Relaxed point defects in CoIr3W4 (Pmm2)

Each is one defect in a periodic cell, named by the atoms that it adds and removes. Nearby atoms may have rearranged, and its site needn't be the most stable one. Unless it was free, the lattice is the bulk crystal's, which may come from another functional.

One Co vacancy (Co7Ir24W32, net moment 0.8 μB), relaxed in r2SCAN:
63
Lattice="0 0 9.546 -8.869 -5.4772 -4.773 -17.738 -21.9088 0" pbc="T T T"
Ir -24.383 -24.647 -3.927
Ir -19.953 -19.168 -3.926
W -22.17 -23.254 -3.206
W -17.738 -17.774 -3.198
W -13.306 -12.3 -3.206
W -8.869 -6.857 -3.215
W -24.4 -26.004 -1.51
W -19.958 -20.548 -1.533
W -15.524 -15.067 -1.534
W -11.092 -9.601 -1.542
Co -22.161 -21.909 -0.856
Ir -8.869 -8.229 -0.856
Ir -22.182 -24.65 -0.844
Ir -17.738 -19.18 -0.842
Ir -13.294 -13.696 -0.844
Ir -19.936 -21.909 0.808
Ir -15.516 -16.432 0.787
Ir -15.514 -13.694 0.846
Ir -11.091 -10.954 0.797
Ir -11.084 -8.218 0.847
Ir -6.654 -8.218 0.847
Ir -6.651 -5.477 0.772
Ir -2.224 -2.739 0.846
W -22.161 -23.252 1.58
W -17.738 -20.529 1.558
W -17.738 -17.776 1.567
W -13.301 -15.087 1.567
W -13.314 -12.298 1.58
W -8.869 -9.612 1.575
W -8.869 -6.82 1.566
W -4.437 -4.132 1.567
W -15.515 -17.785 3.231
W -15.515 -15.078 3.231
W -11.083 -12.319 3.239
W -11.083 -9.59 3.239
W -6.649 -6.838 3.24
W -6.649 -4.117 3.24
W -19.945 -20.526 3.263
W -2.207 -1.382 3.263
Ir -17.738 -19.157 3.917
Ir -13.313 -13.69 3.929
Co -13.29 -10.954 3.907
Co -8.869 -10.954 3.912
Ir -8.869 -8.206 3.931
Co -4.446 -5.477 3.917
Ir -4.425 -2.736 3.929
Ir -19.956 -21.909 5.545
Ir -15.523 -19.168 5.62
Ir -15.516 -16.432 5.57
Ir -11.093 -13.692 5.619
Ir -11.09 -10.954 5.559
Ir -6.671 -5.477 5.581
W -17.738 -20.566 6.339
W -8.869 -9.61 6.34
W -13.292 -15.088 6.353
W -4.446 -4.134 6.353
W -19.958 -23.269 8.013
W -15.524 -17.796 8.012
W -11.092 -12.308 8.004
W -6.662 -6.86 8.036
Co -13.317 -16.432 8.68
Co -8.869 -10.954 8.694
Co 0 0 8.672
